Relaxed structures: P63/mmc V2GaC(0001) on F-43m BeSe(110)

10 cells of V2GaC(0001) on 4 of BeSe(110), with [1-100] along [001]; the film is strained by +2.2% and +0.1% in the plane and −0.9% along its normal. The learned potential PET-MAD placed the film on the substrate, for up to three pairs of terminations. DFT then relaxed up to 6 Å on each side of the interface, with the rest of the substrate held and the rest of the film rigid, and the same atoms of each slab alone.

The interface (40 Be, 20 C, 20 Ga, 40 Se and 40 V atoms), relaxed in r2SCAN+rVV10:
160
Lattice="0 5.1555 0 -14.582 0 0 0 0 43.2" pbc="T T F"
Se -14.58 1.208 7.042
Se -10.934 1.208 7.042
Se -7.289 1.208 7.042
Se -3.643 1.208 7.042
Be -12.757 2.209 7.59
Be -9.112 2.209 7.59
Be -5.466 2.209 7.59
Be -1.821 2.209 7.59
Be -14.579 0.011 8.92
Be -10.934 0.011 8.92
Be -7.288 0.011 8.92
Be -3.643 0.011 8.92
Se -12.758 3.871 8.982
Se -9.112 3.871 8.982
Se -5.467 3.871 8.982
Se -1.821 3.871 8.982
Se -10.936 1.28 10.789
Se -7.29 1.28 10.789
Se -3.645 1.28 10.789
Se 0.001 1.28 10.789
Be -12.758 2.573 10.811
Be -9.112 2.573 10.811
Be -5.467 2.573 10.811
Be -1.821 2.573 10.811
Be -10.937 0 12.61
Be -7.291 0 12.61
Be -3.646 0 12.61
Be 0 0 12.61
Se -12.759 3.867 12.61
Se -9.114 3.867 12.61
Se -5.468 3.867 12.61
Se -1.823 3.867 12.61
Se -10.937 1.289 14.433
Se -7.291 1.289 14.433
Se -3.646 1.289 14.433
Se 0 1.289 14.433
Be -12.759 2.578 14.433
Be -9.114 2.578 14.433
Be -5.468 2.578 14.433
Be -1.823 2.578 14.433
Be -10.937 0 16.256
Be -7.291 0 16.256
Be -3.646 0 16.256
Be 0 0 16.256
Se -12.759 3.867 16.256
Se -9.114 3.867 16.256
Se -5.468 3.867 16.256
Se -1.823 3.867 16.256
Se -10.937 1.289 18.079
Se -7.291 1.289 18.079
Se -3.646 1.289 18.079
Se 0 1.289 18.079
Be -12.759 2.578 18.079
Be -9.114 2.578 18.079
Be -5.468 2.578 18.079
Be -1.823 2.578 18.079
Be -7.301 5.098 19.843
Be -3.64 0.001 19.911
Be -0.007 0.054 19.924
Se -12.768 3.926 19.86
Se -9.125 3.852 19.887
Se -5.475 3.859 19.901
Se -1.816 3.903 19.922
Be -10.942 5.147 19.877
Be -9.098 2.488 21.624
Se -7.33 1.152 21.657
Se -10.969 1.321 21.656
Se -14.574 1.424 21.704
Se -3.662 1.368 21.691
Be -5.56 2.505 21.656
Be -12.767 2.683 21.654
Be -1.848 2.71 21.817
Se -12.937 3.863 23.611
Be -7.444 0.203 23.671
Be -13.844 0.77 23.666
Se -9.131 3.331 23.681
Se -5.761 3.343 23.706
Se -1.887 4.029 23.697
Be -10.884 0.72 23.756
Be -3.689 0.749 23.763
V -7.477 2.346 25.463
V -0.199 4.808 25.54
V -13.306 2.294 25.583
V -10.397 2.317 25.609
V -4.534 2.302 25.628
V -1.698 2.336 25.616
V -8.984 4.905 25.574
V -5.969 4.897 25.608
V -11.903 4.908 25.654
V -3.066 4.892 25.742
C -0.203 1.434 26.616
C -8.954 1.475 26.619
C -6.008 1.471 26.628
C -7.48 4.044 26.612
C -11.871 1.462 26.694
C -13.339 4.01 26.709
C -10.421 4.04 26.676
C -4.551 4.02 26.716
C -3.1 1.454 26.753
C -1.625 3.984 26.756
V -7.49 0.621 27.687
V -8.923 3.181 27.727
V -6.054 3.167 27.739
V -13.339 0.59 27.762
V -10.397 0.598 27.761
V -4.585 0.596 27.794
V -1.623 0.585 27.786
V -3.117 3.145 27.825
V -0.18 3.139 27.781
V -11.855 3.161 27.78
Ga -13.312 2.284 29.847
Ga -10.388 2.305 29.837
Ga -7.493 2.291 29.83
Ga -11.855 4.883 29.837
Ga -8.925 4.885 29.821
Ga -6.056 4.882 29.829
Ga -0.182 4.865 29.848
Ga -4.592 2.302 29.854
Ga -1.637 2.279 29.859
Ga -3.108 4.883 29.853
V -13.318 0.59 31.909
V -10.401 0.59 31.909
V -7.485 0.59 31.909
V -4.569 0.59 31.909
V -1.652 0.59 31.909
V -11.86 3.168 31.909
V -8.943 3.168 31.909
V -6.027 3.168 31.909
V -3.11 3.168 31.909
V -0.194 3.168 31.909
C -11.86 1.453 32.995
C -8.944 1.453 32.995
C -6.028 1.453 32.995
C -3.111 1.453 32.995
C -0.195 1.453 32.995
C -13.319 4.031 32.995
C -10.402 4.031 32.995
C -7.486 4.031 32.995
C -4.569 4.031 32.995
C -1.653 4.031 32.995
V -13.317 2.315 34.079
V -10.4 2.315 34.079
V -7.484 2.315 34.079
V -4.567 2.315 34.079
V -1.651 2.315 34.079
V -11.858 4.893 34.079
V -8.942 4.893 34.079
V -6.026 4.893 34.079
V -3.109 4.893 34.079
V -0.193 4.893 34.079
Ga -13.314 0.602 36.146
Ga -10.398 0.602 36.146
Ga -7.482 0.602 36.146
Ga -4.565 0.602 36.146
Ga -1.649 0.602 36.146
Ga -11.856 3.179 36.146
Ga -8.94 3.179 36.146
Ga -6.023 3.179 36.146
Ga -3.107 3.179 36.146
Ga -0.191 3.179 36.146

The strained slab of P63/mmc V2GaC(0001) alone (20 C, 20 Ga and 40 V atoms), relaxed in r2SCAN+rVV10:
80
Lattice="0 5.1555 0 -14.582 0 0 0 0 24" pbc="T T F"
V -13.334 2.364 6.749
V -10.418 2.364 6.749
V -7.501 2.364 6.749
V -4.585 2.364 6.749
V -1.669 2.364 6.749
V -11.876 4.941 6.749
V -8.96 4.941 6.749
V -6.043 4.941 6.749
V -3.127 4.941 6.749
V -0.21 4.941 6.749
C -11.876 1.497 7.755
C -8.96 1.497 7.755
C -6.043 1.497 7.755
C -3.127 1.497 7.755
C -0.21 1.497 7.755
C -13.334 4.075 7.755
C -10.418 4.075 7.755
C -7.501 4.075 7.755
C -4.585 4.075 7.755
C -1.669 4.075 7.755
V -13.334 0.634 8.872
V -10.418 0.634 8.872
V -7.501 0.634 8.872
V -4.585 0.634 8.872
V -1.669 0.634 8.872
V -11.876 3.212 8.872
V -8.96 3.212 8.872
V -6.043 3.212 8.872
V -3.127 3.212 8.872
V -0.21 3.212 8.872
Ga -13.334 2.344 10.957
Ga -10.418 2.344 10.957
Ga -7.501 2.344 10.957
Ga -4.585 2.344 10.957
Ga -1.668 2.344 10.957
Ga -11.876 4.921 10.957
Ga -8.959 4.921 10.957
Ga -6.043 4.921 10.957
Ga -3.127 4.921 10.957
Ga -0.21 4.921 10.957
V -13.333 0.638 13.02
V -10.417 0.638 13.02
V -7.5 0.638 13.02
V -4.584 0.638 13.02
V -1.668 0.638 13.02
V -11.875 3.215 13.02
V -8.959 3.215 13.02
V -6.042 3.215 13.02
V -3.126 3.215 13.02
V -0.21 3.215 13.02
C -11.876 1.5 14.105
C -8.959 1.5 14.105
C -6.043 1.5 14.105
C -3.127 1.5 14.105
C -0.21 1.5 14.105
C -13.334 4.078 14.105
C -10.418 4.078 14.105
C -7.501 4.078 14.105
C -4.585 4.078 14.105
C -1.668 4.078 14.105
V -13.332 2.362 15.19
V -10.416 2.362 15.19
V -7.499 2.362 15.19
V -4.583 2.362 15.19
V -1.667 2.362 15.19
V -11.874 4.94 15.19
V -8.958 4.94 15.19
V -6.041 4.94 15.19
V -3.125 4.94 15.19
V -0.208 4.94 15.19
Ga -13.33 0.649 17.257
Ga -10.414 0.649 17.257
Ga -7.497 0.649 17.257
Ga -4.581 0.649 17.257
Ga -1.664 0.649 17.257
Ga -11.872 3.227 17.257
Ga -8.955 3.227 17.257
Ga -6.039 3.227 17.257
Ga -3.123 3.227 17.257
Ga -0.206 3.227 17.257
